Relaxed surfaces of MgLi7Ge4Cu4 (P-43m)

Miller indices refer to the conventional cell with roughly a = 5.9 Å. A slab's termination, or an adsorbate's site, needn't be the most stable one. Unless it was free, the lattice is the bulk crystal's, which may come from another functional.

A (111) slab (12 Cu, 12 Ge, 21 Li and 3 Mg atoms), relaxed in PBEsol with the first 16 atoms held:
48
Lattice="8.3906 0 0 4.1953 7.2665 0 0 0 23.8305" pbc="T T F"
Li 8.391 4.844 10.585
Li 2.172 1.254 10.706
Li 6.219 1.254 10.706
Li 4.195 4.759 10.706
Ge 4.195 2.422 11.532
Ge 8.391 2.422 11.532
Ge 6.293 6.055 11.532
Ge 10.488 6.055 11.532
Cu 0 0 12.433
Cu 4.195 0.041 12.374
Cu 2.133 3.613 12.374
Cu 6.257 3.613 12.374
Li 2.098 1.211 13.245
Li 6.293 1.211 13.245
Li 4.195 4.844 13.245
Mg 8.391 4.844 13.245
Li 0 0 6.959
Li 4.195 0.032 7.068
Li 2.125 3.617 7.068
Li 6.266 3.617 7.068
Ge 2.105 1.215 8.147
Ge 6.286 1.215 8.147
Ge 4.195 4.836 8.147
Ge 8.391 4.844 8.078
Cu 8.391 2.447 8.605
Cu 6.314 6.043 8.605
Cu 10.467 6.043 8.605
Cu 4.195 2.422 8.816
Mg 0 0 9.721
Li 6.319 3.648 9.718
Li 10.462 3.648 9.718
Li 8.391 7.237 9.718
Li 4.195 2.422 14.117
Li 8.391 2.317 14.246
Li 6.202 6.108 14.246
Li 10.58 6.108 14.246
Ge 6.302 3.638 15.299
Ge 10.479 3.638 15.299
Ge 8.391 7.256 15.299
Ge 0 0 15.406
Cu 2.096 1.21 15.681
Cu 6.295 1.21 15.681
Cu 4.195 4.846 15.681
Cu 8.391 4.844 15.73
Mg 4.195 2.422 16.828
Li 8.391 2.417 16.812
Li 6.289 6.058 16.812
Li 10.493 6.058 16.812

A (110) slab (12 Cu, 12 Ge, 21 Li and 3 Mg atoms), relaxed in PBEsol with the first 16 atoms held:
48
Lattice="5.933 0 0 0 8.3906 0 0 0 24.8822" pbc="T T F"
Li 0 0 11.355
Ge 2.967 0 11.355
Li 1.536 2.024 11.355
Cu 4.424 2.062 11.355
Mg 0 4.195 11.355
Ge 2.967 4.195 11.355
Cu 4.424 6.329 11.355
Li 1.536 6.367 11.355
Cu 1.509 0 13.417
Li 4.398 0 13.379
Ge 0 2.098 13.453
Li 2.967 2.098 13.453
Cu 1.509 4.195 13.489
Li 4.398 4.195 13.527
Ge 0 6.293 13.453
Li 2.967 6.293 13.453
Li 2.029 2.128 6.092
Li 2.029 6.263 6.092
Mg 0.094 0 7.076
Li 0.083 4.195 7.126
Ge 3.017 0 7.194
Ge 3.032 4.195 7.168
Cu 4.348 2.101 7.367
Cu 4.348 6.289 7.367
Ge 0.115 2.107 9.116
Ge 0.115 6.284 9.116
Li 2.844 2.093 9.208
Li 4.424 4.195 9.206
Li 2.844 6.298 9.208
Li 4.451 0 9.326
Cu 1.534 4.195 9.254
Cu 1.495 0 9.354
Mg 5.88 0 15.54
Li 1.578 2.168 15.488
Li 5.873 4.195 15.469
Li 1.578 6.223 15.488
Cu 4.444 2.138 15.568
Cu 4.444 6.253 15.568
Ge 3.047 0 15.719
Ge 3.073 4.195 15.723
Cu 1.336 4.195 17.397
Cu 1.399 0 17.527
Ge 0.141 2.091 17.608
Ge 0.141 6.299 17.608
Li 2.925 2.096 17.665
Li 2.925 6.294 17.665
Li 4.684 4.195 17.951
Li 4.719 0 18.264

A (211) slab (20 Cu, 20 Ge, 35 Li and 5 Mg atoms), relaxed in PBEsol with the first 24 atoms held:
80
Lattice="8.3906 0 0 0 10.2763 0 0 0 26.4514" pbc="T T F"
Li 2.098 0 12.025
Li 6.293 0 12.025
Cu 2.062 2.554 12.004
Cu 6.329 2.554 12.004
Ge 2.098 5.138 12.025
Ge 6.293 5.138 12.025
Li 2.172 7.737 12.068
Li 6.219 7.737 12.068
Li 4.195 0.766 13.236
Li 0 0.887 13.151
Li 0 3.425 13.236
Mg 4.195 3.425 13.236
Cu 4.195 6.038 13.236
Ge 0 8.564 13.236
Ge 4.195 8.564 13.236
Cu 0 5.98 13.277
Ge 2.098 1.713 14.447
Ge 6.293 1.713 14.447
Li 2.098 6.851 14.447
Li 6.293 6.851 14.447
Cu 2.133 9.405 14.426
Cu 6.257 9.405 14.426
Li 2.024 4.312 14.49
Li 6.367 4.312 14.49
Li 6.31 3.621 7.097
Li 2.107 4.231 7.137
Ge 2.087 1.615 7.285
Li 6.489 6.724 7.375
Li 1.117 7.159 7.537
Cu 2.169 9.592 7.532
Mg 4.474 0.097 8.181
Ge 4.322 5.044 8.311
Li 4.023 7.529 8.262
Li 8.267 10.132 8.304
Ge 8.294 5.044 8.389
Cu 0.207 2.611 8.496
Cu 4.003 2.653 8.454
Cu 2.189 5.919 9.496
Ge 6.258 8.558 9.523
Li 6.293 3.46 9.644
Ge 2.086 8.521 9.62
Li 2.107 0.837 9.72
Li 6.396 0.905 9.734
Li 2.102 3.477 9.72
Cu 6.186 5.964 9.67
Mg 0.005 6.896 10.586
Li 4.191 4.349 10.731
Ge 0.029 1.714 10.797
Ge 4.234 1.728 10.808
Li 8.387 4.224 10.849
Li 4.169 6.892 10.797
Cu 4.198 9.438 10.812
Cu 8.37 9.487 10.849
Li 4.419 0.11 15.641
Cu 4.207 2.529 15.637
Mg 8.22 0.137 15.662
Cu 0.057 2.68 15.655
Ge 8.38 5.144 15.741
Li 0.021 7.676 15.72
Li 4.211 7.733 15.668
Ge 4.212 5.049 15.911
Li 2.204 3.4 16.727
Li 2.221 0.718 16.76
Cu 2.046 5.979 16.802
Cu 6.327 5.956 16.778
Li 6.309 2.935 16.921
Ge 2.122 8.433 17.113
Ge 6.352 8.475 17.152
Cu 4.217 9.433 17.819
Cu 0.089 9.463 17.907
Ge 4.184 1.585 18.03
Ge 0.196 1.606 18.086
Li 0.077 4.146 18.212
Mg 4.278 6.822 18.313
Li 0.084 6.923 18.26
Li 6.344 0.408 18.836
Cu 2.212 2.612 18.929
Li 4.786 3.864 19.047
Ge 2.468 4.976 18.957
Li 2.202 10.258 19.235

A (221) slab (24 Cu, 24 Ge, 42 Li and 6 Mg atoms), relaxed in PBEsol with the first 40 atoms held:
96
Lattice="8.3906 0 0 4.1953 12.5859 0 0 0 26.6282" pbc="T T F"
Li 8.391 2.073 10.976
Li 4.195 2.024 11.115
Cu 6.329 8.367 11.055
Cu 10.452 8.367 11.055
Ge 2.098 3.496 11.558
Ge 6.293 3.496 11.558
Mg 4.195 9.789 11.558
Li 8.391 9.789 11.558
Cu 8.391 4.93 12.027
Cu 4.195 4.906 12.094
Li 6.367 11.237 12.069
Li 10.414 11.237 12.069
Ge 0 0 12.546
Ge 4.195 0 12.546
Li 2.098 6.293 12.546
Li 6.293 6.293 12.546
Cu 2.133 1.375 13.032
Cu 6.257 1.375 13.032
Li 8.391 7.667 12.954
Li 4.195 7.617 13.093
Li 4.195 2.797 13.535
Mg 8.391 2.797 13.535
Ge 6.293 9.09 13.535
Ge 10.488 9.09 13.535
Li 2.172 4.245 14.047
Li 6.219 4.245 14.047
Cu 8.391 10.524 14.004
Cu 4.195 10.5 14.072
Ge 4.195 5.594 14.524
Ge 8.391 5.594 14.524
Li 6.293 11.887 14.524
Li 10.488 11.887 14.524
Li 4.195 0.675 14.931
Cu 6.257 6.968 15.01
Cu 10.524 6.968 15.01
Li 8.391 0.625 15.071
Ge 2.098 2.098 15.513
Ge 6.293 2.098 15.513
Li 4.195 8.391 15.513
Mg 8.391 8.391 15.513
Li 8.392 3.448 7.051
Ge 2.138 4.971 7.771
Ge 6.255 4.971 7.773
Li 4.194 11.276 7.769
Li 2.308 0.081 7.904
Li 6.081 0.08 7.903
Cu 8.392 5.987 8.232
Cu 4.196 6.154 8.236
Li 6.347 7.635 8.526
Li 10.436 7.634 8.526
Ge 8.391 1.279 8.559
Ge 4.195 1.475 8.698
Li 8.39 9.46 8.826
Cu 2.038 2.714 8.861
Cu 6.354 2.713 8.859
Li 4.196 9.044 9.002
Mg 4.196 4.047 9.505
Ge 6.233 10.549 9.558
Ge 10.545 10.548 9.557
Li 8.39 4.045 9.656
Cu 8.391 11.869 9.965
Cu 4.196 11.934 10.136
Li 2.039 5.657 10.225
Li 6.349 5.658 10.226
Ge 8.389 7.132 10.392
Li 2.103 0.704 10.492
Li 6.29 0.704 10.492
Ge 4.193 7.025 10.529
Cu 4.199 3.528 15.903
Cu 8.396 3.591 15.935
Li 6.202 9.868 16.065
Li 10.579 9.868 16.065
Li 2.098 4.71 16.487
Li 6.3 4.71 16.487
Ge 8.392 11.273 16.788
Cu 2.073 0.018 16.905
Cu 6.323 0.018 16.905
Li 4.196 6.287 16.864
Ge 4.196 11.295 16.85
Li 8.392 6.322 17.223
Li 8.393 1.693 17.321
Mg 4.198 1.502 17.598
Ge 6.282 7.777 17.736
Ge 10.501 7.777 17.737
Cu 4.197 9.065 17.837
Cu 8.392 9.005 17.881
Ge 8.392 4.152 18.393
Ge 4.197 4.231 18.456
Li 6.365 10.469 18.516
Li 10.418 10.469 18.517
Cu 2.061 5.495 18.7
Cu 6.335 5.495 18.701
Li 4.192 12.549 19.097
Li 2.049 2.875 19.165
Li 6.346 2.876 19.166
Mg 4.198 6.91 19.425
